Relaxed point defects in GaGe2P (R3m)

Each is one defect in a periodic cell, named by the atoms that it adds and removes. Nearby atoms may have rearranged, and its site needn't be the most stable one. Unless it was free, the lattice is the bulk crystal's, which may come from another functional.

P in place of one Ga atom (Ga11Ge24P13, charge -2), loosely relaxed in r2SCAN:
48
Lattice="-7.8661 2.2708 -6.4408 -1.9665 -7.9477 -6.4408 -9.8327 1.1354 6.4408" pbc="T T T"
Ge -9.77 -5.567 -10.61
Ge -9.814 -3.395 -9.554
P -9.856 -3.479 -7.193
P -13.663 -3.433 -7.204
P -5.876 -3.422 -7.238
P -7.998 0.058 -7.159
P -4.14 -6.941 -7.096
Ga -9.851 -1.205 -6.501
Ga -6.044 -1.138 -6.487
Ga -3.942 -4.659 -6.442
Ga -15.553 -4.61 -6.392
Ga -11.766 -4.635 -6.373
Ga -7.834 -4.533 -6.447
Ga -13.773 -1.152 -6.449
Ge -7.83 -4.531 -3.967
Ge -3.92 -4.546 -3.987
Ge -13.762 -1.15 -3.983
Ge -9.855 -1.163 -4.036
Ge -17.685 -1.111 -3.963
Ge -5.913 -1.142 -4.024
Ge -11.877 2.272 -4.034
Ge -15.66 -4.585 -3.94
Ge -11.788 -4.625 -3.861
Ge -9.819 1.166 -3.314
Ge -3.947 -2.267 -3.154
Ge -5.913 1.15 -3.215
Ge -5.86 -5.692 -3.122
Ge -15.727 -2.289 -3.143
Ge -11.791 -2.291 -3.124
Ge -7.867 -2.235 -3.134
Ge -13.793 1.127 -3.117
Ge -13.774 -5.748 -2.974
Ge -9.74 -5.679 -3.016
P -9.906 1.119 -0.893
P -6.054 1.177 -0.85
P -11.801 -2.324 -0.776
P -3.984 -2.298 -0.798
P -7.833 -2.185 -0.786
P -13.838 1.093 -0.768
P -9.478 -5.554 -0.673
Ga -4.168 -0.001 -0.06
P -11.549 -6.016 0.002
Ga -9.767 -3.329 0.03
Ga -11.848 -0.042 -0.042
Ga -7.962 0.06 -0.003
Ge -11.79 -0.009 2.444
Ge -7.917 0.015 2.497
Ge -9.858 -1.145 3.395

P in place of one Ga atom (Ga11Ge24P13, charge -4), loosely relaxed in r2SCAN:
48
Lattice="-7.8661 2.2708 -6.4408 -1.9665 -7.9477 -6.4408 -9.8327 1.1354 6.4408" pbc="T T T"
Ge -9.865 -5.702 -11.019
Ge -9.799 -3.552 -9.702
P -9.882 -3.573 -7.302
P -13.645 -3.427 -7.199
P -5.88 -3.397 -7.238
P -4.065 -6.961 -7.071
P -8.063 -0.024 -7.067
Ga -7.841 -4.527 -6.502
Ga -9.908 -1.322 -6.47
Ga -4.005 -4.674 -6.42
Ga -15.572 -4.556 -6.407
Ga -13.784 -1.149 -6.396
Ga -6.057 -1.131 -6.425
Ga -11.771 -4.669 -6.349
Ge -3.905 -4.557 -3.962
Ge -7.755 -4.477 -4.041
Ge -9.889 -1.082 -3.983
Ge -5.899 -1.106 -3.967
Ge -11.788 2.201 -3.983
Ge -15.7 -4.568 -3.949
Ge -11.785 -4.589 -3.861
Ge -17.707 -1.092 -3.948
Ge -13.76 -1.136 -3.939
Ge -6.004 1.233 -3.259
Ge -5.849 -5.724 -3.131
Ge -9.671 -5.585 -3.125
Ge -15.727 -2.266 -3.142
Ge -11.778 -2.279 -3.078
Ge -7.885 -2.2 -3.134
Ge -13.76 1.152 -3.079
Ge -9.686 1.228 -3.061
Ge -13.789 -5.709 -2.964
Ge -3.985 -2.301 -3.045
P -6.067 1.177 -0.861
P -9.392 -5.417 -0.816
P -7.816 -2.154 -0.76
P -11.869 -2.339 -0.717
P -4.003 -2.313 -0.715
P -13.864 1.106 -0.718
P -10.035 1.016 -0.62
P -11.207 -6.41 -0.485
Ga -9.758 -3.252 0.037
Ga -4.139 0.025 -0.029
Ga -7.961 0.087 0.091
Ga -11.959 -0.092 0.152
Ge -11.866 -0.037 2.585
Ge -7.892 0.033 2.579
Ge -9.871 -1.134 3.477

P in place of one Ga atom (Ga11Ge24P13, charge -6), loosely relaxed in r2SCAN:
48
Lattice="-7.8661 2.2708 -6.4408 -1.9665 -7.9477 -6.4408 -9.8327 1.1354 6.4408" pbc="T T T"
Ge -9.772 -3.984 -9.671
P -4.273 -6.78 -7.201
P -9.856 -3.588 -7.21
P -13.682 -3.426 -7.188
P -5.9 -3.425 -7.205
P -7.966 -0.248 -7.155
Ga -7.834 -4.574 -6.373
Ga -15.646 -4.525 -6.402
Ga -9.905 -1.348 -6.391
Ga -13.787 -1.142 -6.385
Ga -11.785 -4.654 -6.312
Ga -3.982 -4.577 -6.344
Ga -5.929 -1.196 -6.348
Ge -7.763 1.509 -5.519
Ge -15.876 -4.562 -3.989
Ge -3.771 -4.634 -3.889
Ge -7.771 -4.482 -3.935
Ge -17.79 -1.195 -3.909
Ge -13.751 -1.135 -3.917
Ge -9.812 -1.013 -3.944
Ge -5.861 -0.979 -3.882
Ge -11.657 2.181 -3.9
Ge -11.831 -4.559 -3.83
Ge -9.333 1.407 -3.354
Ge -6.316 1.441 -3.264
Ge -5.815 -5.704 -3.121
Ge -13.915 -5.633 -3.066
Ge -9.736 -5.604 -3.088
Ge -15.731 -2.272 -3.124
Ge -3.962 -2.315 -3.072
Ge -7.826 -2.188 -3.098
Ge -13.703 1.161 -3.069
Ge -11.731 -2.229 -3.05
P -9.56 -5.5 -0.781
P -11.821 -2.277 -0.697
P -3.961 -2.324 -0.704
P -7.842 -2.149 -0.721
P -13.811 1.116 -0.709
P -9.94 1.085 -0.744
P -5.989 1.14 -0.705
P -11.81 -5.692 -0.338
Ga -9.745 -3.312 0.084
Ga -11.828 -0.018 0.134
Ga -4.137 -0.033 0.124
Ga -7.95 0.112 0.115
Ge -11.826 0.001 2.586
Ge -7.866 0.02 2.572
Ge -9.837 -1.175 3.409

P in place of one Ga atom (Ga11Ge24P13, charge +1, atomic moments summing to 0.5 μB), loosely relaxed in r2SCAN:
48
Lattice="-7.8661 2.2708 -6.4408 -1.9665 -7.9477 -6.4408 -9.8327 1.1354 6.4408" pbc="T T T"
Ge -9.849 -5.685 -10.469
Ge -9.825 -3.375 -9.62
P -9.834 -3.435 -7.258
P -3.968 -6.876 -7.163
P -13.734 -3.41 -7.213
P -5.901 -3.406 -7.216
P -7.935 0.013 -7.161
Ga -15.654 -4.555 -6.395
Ga -11.79 -4.567 -6.431
Ga -7.869 -4.541 -6.429
Ga -3.921 -4.528 -6.405
Ga -9.903 -1.179 -6.42
Ga -13.782 -1.143 -6.423
Ga -5.883 -1.128 -6.404
Ge -11.776 -4.557 -3.955
Ge -7.861 -4.539 -3.958
Ge -3.95 -4.531 -3.966
Ge -9.844 -1.173 -3.975
Ge -5.903 -1.152 -3.965
Ge -13.763 -1.129 -3.967
Ge -11.84 2.283 -3.977
Ge -15.688 -4.537 -3.94
Ge -17.674 -1.096 -3.939
Ge -9.87 1.118 -3.184
Ge -5.872 1.129 -3.18
Ge -13.726 -5.701 -3.093
Ge -9.804 -5.66 -3.069
Ge -5.892 -5.675 -3.114
Ge -15.718 -2.261 -3.115
Ge -11.807 -2.281 -3.116
Ge -7.864 -2.265 -3.115
Ge -3.927 -2.264 -3.122
Ge -13.781 1.139 -3.115
P -11.796 -2.281 -0.771
P -3.963 -2.283 -0.78
P -7.858 -2.249 -0.773
P -13.772 1.143 -0.77
P -9.841 1.129 -0.816
P -5.933 1.153 -0.819
P -9.726 -5.624 -0.712
Ga -9.809 -3.341 0.046
Ga -11.804 -0.003 -0.008
Ga -7.886 0.015 0.009
Ga -4.015 -0.031 0.019
Ge -11.806 -0.001 2.454
Ge -7.87 0.03 2.484
Ge -9.836 -1.083 3.347
P -9.874 1.118 6.385

P in place of one Ga atom (Ga11Ge24P13, charge -1, atomic moments summing to 0.5 μB), loosely relaxed in r2SCAN:
48
Lattice="-7.8661 2.2708 -6.4408 -1.9665 -7.9477 -6.4408 -9.8327 1.1354 6.4408" pbc="T T T"
Ge -9.826 -5.607 -10.488
Ge -9.822 -3.39 -9.528
P -4.069 -6.861 -7.164
P -13.712 -3.437 -7.22
P -9.833 -3.427 -7.184
P -5.905 -3.426 -7.235
P -7.916 0.074 -7.184
Ga -9.799 -1.144 -6.476
Ga -5.999 -1.142 -6.487
Ga -15.632 -4.606 -6.415
Ga -11.773 -4.586 -6.409
Ga -7.854 -4.554 -6.437
Ga -3.94 -4.572 -6.44
Ga -13.76 -1.163 -6.448
Ge -15.678 -4.578 -3.957
Ge -7.86 -4.562 -3.961
Ge -3.925 -4.548 -3.982
Ge -13.768 -1.155 -3.988
Ge -9.838 -1.165 -4.015
Ge -5.906 -1.167 -4.027
Ge -17.695 -1.139 -3.982
Ge -11.852 2.267 -4.015
Ge -11.79 -4.594 -3.925
Ge -9.843 1.135 -3.241
Ge -5.901 1.123 -3.215
Ge -13.749 -5.741 -3.059
Ge -9.8 -5.711 -3.067
Ge -5.876 -5.689 -3.13
Ge -15.734 -2.292 -3.139
Ge -11.794 -2.286 -3.14
Ge -7.861 -2.269 -3.133
Ge -3.933 -2.271 -3.149
Ge -13.783 1.122 -3.13
P -9.857 1.128 -0.858
P -11.787 -2.298 -0.796
P -3.951 -2.308 -0.796
P -7.834 -2.24 -0.789
P -13.803 1.087 -0.78
P -5.99 1.153 -0.848
P -9.651 -5.635 -0.717
Ga -9.785 -3.37 0.007
Ga -11.814 -0.026 -0.033
Ga -7.913 0.021 -0.013
Ga -4.074 -0.036 -0.037
P -11.756 -5.779 0.21
Ge -11.774 -0.033 2.442
Ge -7.902 -0.017 2.467
Ge -9.835 -1.17 3.371

P in place of one Ga atom (Ga11Ge24P13, charge -3, atomic moments summing to 0.4 μB), relaxed in r2SCAN:
48
Lattice="-7.8661 2.2708 -6.4408 -1.9665 -7.9477 -6.4408 -9.8327 1.1354 6.4408" pbc="T T T"
Ge -9.779 -5.645 -10.762
Ge -9.806 -3.458 -9.64
P -9.883 -3.561 -7.266
P -13.646 -3.422 -7.198
P -5.882 -3.4 -7.228
P -4.057 -6.971 -7.091
P -8.065 -0.031 -7.09
Ga -7.844 -4.529 -6.475
Ga -9.909 -1.312 -6.494
Ga -11.78 -4.665 -6.367
Ga -3.996 -4.681 -6.437
Ga -15.572 -4.56 -6.416
Ga -13.774 -1.14 -6.413
Ga -6.051 -1.123 -6.438
Ge -15.689 -4.557 -3.959
Ge -3.923 -4.552 -3.98
Ge -7.791 -4.495 -4.005
Ge -17.692 -1.082 -3.962
Ge -13.769 -1.136 -3.952
Ge -9.879 -1.139 -4.016
Ge -5.904 -1.117 -3.98
Ge -11.828 2.237 -4.015
Ge -11.799 -4.603 -3.87
Ge -9.76 1.181 -3.193
Ge -5.934 1.187 -3.197
Ge -5.859 -5.71 -3.122
Ge -9.71 -5.609 -3.081
Ge -15.733 -2.267 -3.132
Ge -11.796 -2.286 -3.092
Ge -3.967 -2.288 -3.088
Ge -7.877 -2.212 -3.124
Ge -13.775 1.147 -3.092
Ge -13.798 -5.717 -2.978
P -9.433 -5.442 -0.756
P -7.817 -2.158 -0.759
P -6.056 1.17 -0.825
P -11.866 -2.335 -0.737
P -3.996 -2.307 -0.747
P -13.857 1.111 -0.737
P -9.978 1.052 -0.741
P -11.223 -6.457 -0.225
Ga -4.123 0.023 -0.051
Ga -9.767 -3.253 0.024
Ga -11.916 -0.065 0.069
Ga -7.963 0.079 0.07
Ge -11.839 -0.02 2.522
Ge -7.915 0.029 2.566
Ge -9.883 -1.136 3.463

P in place of one Ga atom (Ga11Ge24P13, charge -5, atomic moments summing to 0.5 μB), loosely relaxed in r2SCAN:
48
Lattice="-7.8661 2.2708 -6.4408 -1.9665 -7.9477 -6.4408 -9.8327 1.1354 6.4408" pbc="T T T"
Ge -9.751 -3.941 -9.695
P -9.854 -3.554 -7.221
P -13.683 -3.426 -7.175
P -5.874 -3.446 -7.214
P -4.181 -6.892 -7.138
P -7.96 -0.209 -7.15
Ga -15.618 -4.564 -6.356
Ga -7.833 -4.56 -6.411
Ga -3.958 -4.643 -6.35
Ga -9.912 -1.314 -6.394
Ga -5.938 -1.214 -6.351
Ga -13.781 -1.139 -6.389
Ga -11.772 -4.622 -6.303
Ge -8.01 1.581 -5.502
Ge -7.751 -4.475 -3.971
Ge -15.865 -4.579 -3.933
Ge -3.776 -4.648 -3.892
Ge -17.765 -1.185 -3.917
Ge -13.747 -1.138 -3.922
Ge -9.835 -1.033 -3.93
Ge -5.864 -0.989 -3.893
Ge -11.723 2.19 -3.912
Ge -11.823 -4.574 -3.818
Ge -6.357 1.435 -3.314
Ge -9.477 1.351 -3.17
Ge -5.823 -5.709 -3.112
Ge -9.709 -5.608 -3.112
Ge -15.723 -2.272 -3.13
Ge -3.968 -2.33 -3.086
Ge -11.746 -2.249 -3.05
Ge -7.832 -2.187 -3.113
Ge -13.735 1.151 -3.065
Ge -13.889 -5.667 -3.014
P -9.444 -5.454 -0.806
P -6.018 1.168 -0.78
P -11.812 -2.288 -0.702
P -3.97 -2.314 -0.725
P -7.817 -2.131 -0.741
P -13.829 1.105 -0.713
P -9.957 1.093 -0.699
P -11.576 -5.641 -0.318
Ga -9.72 -3.272 0.084
Ga -11.861 -0.033 0.121
Ga -4.16 -0.009 0.077
Ga -7.937 0.114 0.096
Ge -11.839 -0.006 2.571
Ge -7.872 0.015 2.563
Ge -9.847 -1.166 3.4

P in place of one Ge atom (Ga12Ge23P13, charge -1), loosely relaxed in r2SCAN:
48
Lattice="-7.8661 2.2708 -6.4408 -1.9665 -7.9477 -6.4408 -9.8327 1.1354 6.4408" pbc="T T T"
Ga -9.851 -5.689 -12.735
Ge -9.862 -5.693 -10.328
Ge -9.817 -3.378 -9.578
P -5.848 -3.38 -7.282
P -3.923 -6.839 -7.167
P -13.827 -3.421 -7.246
P -9.851 -3.411 -7.238
P -7.885 0.02 -7.17
Ga -7.826 -4.516 -6.559
Ga -11.829 -4.552 -6.467
Ga -15.797 -4.541 -6.379
Ga -9.843 -1.144 -6.433
Ga -5.904 -1.131 -6.442
Ge -7.871 -4.55 -4.16
Ge -11.703 -4.58 -4.032
Ge -15.663 -4.549 -3.956
Ge -3.945 -4.529 -3.982
Ge -5.903 -1.153 -3.984
Ge -17.667 -1.069 -3.956
Ge -13.74 -1.13 -3.996
Ge -9.836 -1.131 -3.975
Ge -11.799 2.273 -3.975
P -9.726 -5.628 -3.261
Ge -5.933 -5.659 -3.166
Ge -15.696 -2.252 -3.171
Ge -7.875 -2.313 -3.169
Ge -13.678 -5.675 -3.086
Ge -11.767 -2.298 -3.123
Ge -3.919 -2.258 -3.125
Ge -9.858 1.126 -3.068
Ge -5.87 1.132 -3.137
Ge -13.766 1.165 -3.126
P -11.791 -2.285 -0.77
P -7.906 -2.326 -0.809
P -3.944 -2.277 -0.779
P -13.775 1.143 -0.775
P -5.915 1.122 -0.796
P -9.868 1.11 -0.74
P -9.922 -5.729 -0.527
Ga -13.759 -3.413 0
Ga -5.913 -3.42 -0.012
Ga -11.824 -0.014 0.023
Ga -7.886 -0.037 -0.03
Ga -3.947 0 0.006
Ga -9.864 -3.469 0.065
Ge -7.842 0.086 2.403
Ge -11.795 0.005 2.474
Ge -9.788 -1.058 3.352

P in place of one Ge atom (Ga25Ge49P26, charge +1), relaxed in r2SCAN:
100
Lattice="-9.8327 -5.6769 6.4408 0 11.3538 6.4408 -9.8327 5.6769 -6.4408" pbc="T T T"
Ga -9.832 5.678 -6.419
P -9.834 5.678 -3.944
Ge -11.787 4.545 -3.14
Ge -7.884 4.543 -3.139
Ge -9.836 7.935 -3.143
P -13.759 1.135 -0.776
P -9.833 1.127 -0.776
P -5.906 1.136 -0.775
P -15.728 4.547 -0.778
P -11.78 4.55 -0.787
P -3.942 4.548 -0.778
P -7.887 4.55 -0.787
P -9.834 7.922 -0.79
P -5.898 7.949 -0.775
P -13.771 7.951 -0.775
P -11.801 11.346 -0.777
P -7.865 11.342 -0.776
P -17.696 1.138 -0.749
P -1.967 1.139 -0.747
P -9.83 14.757 -0.744
Ga -15.722 -0.004 0.005
Ga -11.797 -0.006 0.013
Ga -7.87 -0.007 0.014
Ga -3.941 -0.004 0.004
Ga -13.766 3.406 -0.001
Ga -9.835 3.391 0.018
Ga -5.903 3.407 0.001
Ga -1.971 3.421 0.003
Ga -15.736 6.817 0.012
Ga -11.811 6.815 0.016
Ga -7.859 6.815 0.018
Ga -3.931 6.818 0.012
Ga -13.773 10.218 0.013
Ga -9.834 10.211 0
Ga -5.893 10.217 0.013
Ga -7.857 13.613 0.004
Ge -15.744 0.019 2.458
Ge -11.805 0.001 2.468
Ge -7.862 0.001 2.47
Ge -3.924 0.018 2.456
Ge -17.685 3.393 2.457
Ge -13.753 3.412 2.462
Ge -9.833 3.401 2.474
Ge -5.916 3.413 2.464
Ge -1.984 3.391 2.455
Ge -15.732 6.806 2.467
Ge -11.801 6.811 2.473
Ge -7.865 6.811 2.475
Ge -3.937 6.806 2.468
Ge -13.762 10.219 2.469
Ge -9.834 10.194 2.463
Ge -5.905 10.217 2.468
Ge -11.78 13.615 2.456
Ge -7.889 13.615 2.457
Ge -13.78 -1.139 3.317
Ge -9.835 -1.137 3.318
Ge -5.889 -1.139 3.316
Ge -15.72 2.279 3.318
Ge -11.8 2.268 3.319
Ge -7.869 2.268 3.322
Ge -3.951 2.278 3.319
Ge -17.709 5.674 3.319
Ge -13.768 5.677 3.319
Ge -9.834 5.675 3.314
Ge -5.901 5.677 3.322
Ge -1.962 5.671 3.318
Ge -15.736 9.084 3.319
Ge -11.804 9.08 3.321
Ge -7.866 9.08 3.322
Ge -3.933 9.084 3.32
Ge -13.767 12.499 3.319
Ge -9.836 12.465 3.317
Ge -5.903 12.497 3.319
P -9.833 -1.128 5.669
P -11.799 2.274 5.668
P -7.869 2.272 5.67
P -13.762 5.674 5.667
P -9.835 5.676 5.664
P -5.905 5.675 5.67
P -15.727 9.079 5.67
P -11.8 9.079 5.669
P -7.87 9.079 5.67
P -3.939 9.079 5.67
Ga -7.864 -2.258 6.445
Ga -1.974 7.939 6.445
Ga -9.835 1.146 6.46
Ga -11.797 4.542 6.453
Ga -7.872 4.543 6.453
Ga -13.759 7.94 6.458
Ga -9.835 7.942 6.452
Ga -5.909 7.942 6.458
Ge -9.835 1.144 8.922
Ge -11.799 4.542 8.913
Ge -7.869 4.541 8.914
Ge -13.762 7.943 8.92
Ge -9.835 7.945 8.913
Ge -5.905 7.944 8.919
Ge -9.835 3.421 9.774
Ge -11.791 6.807 9.771
Ge -7.878 6.807 9.769

Ge in place of one P atom (Ga25Ge51P24, charge -1), relaxed in r2SCAN:
100
Lattice="-9.8327 -5.6769 6.4408 0 11.3538 6.4408 -9.8327 5.6769 -6.4408" pbc="T T T"
Ga -9.832 5.678 -6.428
Ge -9.832 5.676 -3.974
Ge -11.8 4.543 -3.125
Ge -7.865 4.543 -3.126
Ge -9.832 7.948 -3.126
P -17.7 1.136 -0.778
P -13.768 1.143 -0.778
P -9.833 1.126 -0.787
P -5.895 1.143 -0.778
P -1.964 1.135 -0.781
P -15.728 4.537 -0.778
P -11.796 4.543 -0.776
P -7.868 4.544 -0.777
P -3.936 4.536 -0.779
P -9.831 7.945 -0.776
P -13.772 7.952 -0.786
P -5.89 7.954 -0.787
P -11.789 11.355 -0.779
P -7.875 11.356 -0.779
P -9.834 14.763 -0.781
Ga -15.732 0.002 0.009
Ga -11.807 0.005 0.007
Ga -7.857 0.007 0.008
Ga -3.932 0.001 0.011
Ga -17.698 3.408 0.009
Ga -13.766 3.408 0.006
Ga -9.832 3.388 0.004
Ga -5.899 3.407 0.007
Ga -1.967 3.406 0.01
Ga -15.733 6.805 0.006
Ga -11.814 6.821 0.006
Ga -7.849 6.822 0.006
Ga -3.932 6.803 0.007
Ga -13.752 10.222 0.008
Ga -9.832 10.218 0.008
Ga -5.911 10.225 0.008
Ga -11.8 13.626 0.011
Ga -7.868 13.627 0.01
Ge -9.834 3.413 2.449
Ge -15.731 0.003 2.467
Ge -11.796 0.006 2.468
Ge -7.869 0.01 2.469
Ge -3.934 0.001 2.47
Ge -17.696 3.406 2.467
Ge -13.759 3.411 2.463
Ge -5.908 3.411 2.465
Ge -1.968 3.405 2.468
Ge -15.726 6.814 2.467
Ge -11.793 6.807 2.451
Ge -7.873 6.807 2.453
Ge -3.938 6.813 2.469
Ge -13.758 10.209 2.469
Ge -9.833 10.208 2.465
Ge -5.903 10.212 2.47
Ge -11.799 13.623 2.469
Ge -7.868 13.624 2.468
Ge -13.764 -1.136 3.311
Ge -9.833 -1.126 3.336
Ge -5.905 -1.135 3.312
Ge -15.724 2.277 3.308
Ge -11.795 2.275 3.317
Ge -7.873 2.278 3.322
Ge -3.943 2.277 3.308
Ge -17.699 5.681 3.31
Ge -13.762 5.681 3.318
Ge -9.835 5.676 3.296
Ge -5.905 5.681 3.321
Ge -1.966 5.68 3.311
Ge -15.727 9.083 3.335
Ge -11.798 9.074 3.324
Ge -7.868 9.077 3.322
Ge -3.936 9.083 3.335
Ge -13.769 12.485 3.312
Ge -9.834 12.479 3.307
Ge -5.899 12.489 3.312
P -9.833 -1.12 5.684
P -11.818 2.259 5.668
P -7.848 2.262 5.673
P -13.79 5.669 5.67
Ge -9.831 5.677 5.693
P -5.872 5.669 5.673
P -15.722 9.077 5.682
P -11.8 9.104 5.675
P -7.862 9.107 5.673
P -3.946 9.077 5.682
Ga -11.821 4.533 6.448
Ga -9.833 1.156 6.454
Ga -7.843 4.536 6.452
Ga -13.752 7.94 6.455
Ga -5.914 7.94 6.457
Ga -9.83 7.971 6.453
Ge -9.832 1.144 8.909
Ge -11.82 4.53 8.905
Ge -7.842 4.53 8.908
Ge -13.76 7.944 8.91
Ge -5.905 7.943 8.914
Ge -9.831 7.976 8.909
Ge -9.833 3.419 9.747
Ge -11.789 6.809 9.748
Ge -7.877 6.808 9.75

Ga in place of one Ge atom (Ga26Ge49P25, charge -1), relaxed in r2SCAN:
100
Lattice="-9.8327 -5.6769 6.4408 0 11.3538 6.4408 -9.8327 5.6769 -6.4408" pbc="T T T"
Ga -9.834 5.676 -6.425
Ge -9.834 5.674 -3.97
Ge -11.801 4.539 -3.119
Ge -7.869 4.542 -3.117
Ge -9.832 7.944 -3.115
P -17.699 1.133 -0.774
P -13.763 1.132 -0.776
P -9.835 1.129 -0.784
P -5.907 1.135 -0.774
P -1.971 1.134 -0.774
P -15.733 4.544 -0.776
P -11.798 4.54 -0.772
P -7.873 4.544 -0.769
P -3.938 4.544 -0.776
P -13.771 7.947 -0.784
P -9.833 7.937 -0.767
P -5.898 7.948 -0.782
P -11.801 11.345 -0.773
P -7.866 11.346 -0.775
P -9.835 14.756 -0.774
Ga -15.73 -0.003 0.013
Ga -7.875 -0.011 0.012
Ga -3.941 -0.002 0.014
Ga -17.699 3.408 0.013
Ga -13.765 3.406 0.012
Ga -9.835 3.388 0.035
Ga -5.907 3.409 0.016
Ga -1.972 3.409 0.013
Ga -11.816 6.817 0.036
Ga -7.854 6.816 0.044
Ga -3.929 6.822 0.009
Ga -13.779 10.214 0.013
Ga -9.833 10.208 0.018
Ga -5.889 10.216 0.012
Ga -11.803 13.617 0.014
Ga -7.866 13.617 0.013
Ge -15.735 0 2.47
Ge -11.805 -0.002 2.47
Ge -7.866 -0.003 2.472
Ge -3.934 -0.002 2.472
Ge -17.698 3.402 2.471
Ge -13.757 3.41 2.467
Ge -9.836 3.436 2.477
Ge -5.911 3.408 2.472
Ge -1.966 3.4 2.471
Ge -15.739 6.808 2.47
Ge -11.779 6.79 2.478
Ge -7.895 6.788 2.484
Ge -3.93 6.807 2.469
Ge -13.768 10.219 2.472
Ge -9.835 10.199 2.473
Ge -5.904 10.219 2.471
Ge -11.799 13.621 2.472
Ge -7.871 13.624 2.471
Ge -13.767 -1.138 3.313
Ge -9.837 -1.133 3.323
Ge -5.905 -1.138 3.314
Ge -15.722 2.275 3.312
Ge -11.785 2.269 3.299
Ge -7.889 2.268 3.298
Ge -3.945 2.275 3.31
Ge -17.703 5.676 3.315
Ge -13.765 5.691 3.3
Ga -9.839 5.676 3.343
Ge -5.907 5.691 3.301
Ge -1.969 5.675 3.317
Ge -15.734 9.08 3.322
Ge -11.816 9.063 3.299
Ge -7.858 9.062 3.302
Ge -3.939 9.08 3.322
Ge -13.771 12.486 3.314
Ge -9.835 12.472 3.309
Ge -5.903 12.486 3.315
P -9.835 -1.13 5.673
P -11.797 2.276 5.656
P -7.869 2.276 5.655
P -13.761 5.674 5.657
P -9.833 5.676 5.689
P -5.907 5.673 5.659
P -15.729 9.076 5.672
P -11.796 9.075 5.657
P -7.872 9.075 5.659
P -3.94 9.077 5.672
Ga -9.833 1.147 6.45
Ga -5.907 1.143 6.451
Ga -7.884 4.549 6.456
Ga -11.783 4.55 6.452
Ga -13.756 7.94 6.451
Ga -9.835 7.927 6.459
Ga -5.911 7.939 6.452
Ga -11.795 11.341 6.451
Ge -9.836 1.13 8.91
Ge -11.81 4.535 8.91
Ge -7.862 4.536 8.914
Ge -13.772 7.946 8.911
Ge -5.9 7.947 8.911
Ge -9.835 7.955 8.916
Ge -9.837 3.405 9.755
Ge -11.804 6.81 9.755
Ge -7.869 6.811 9.756
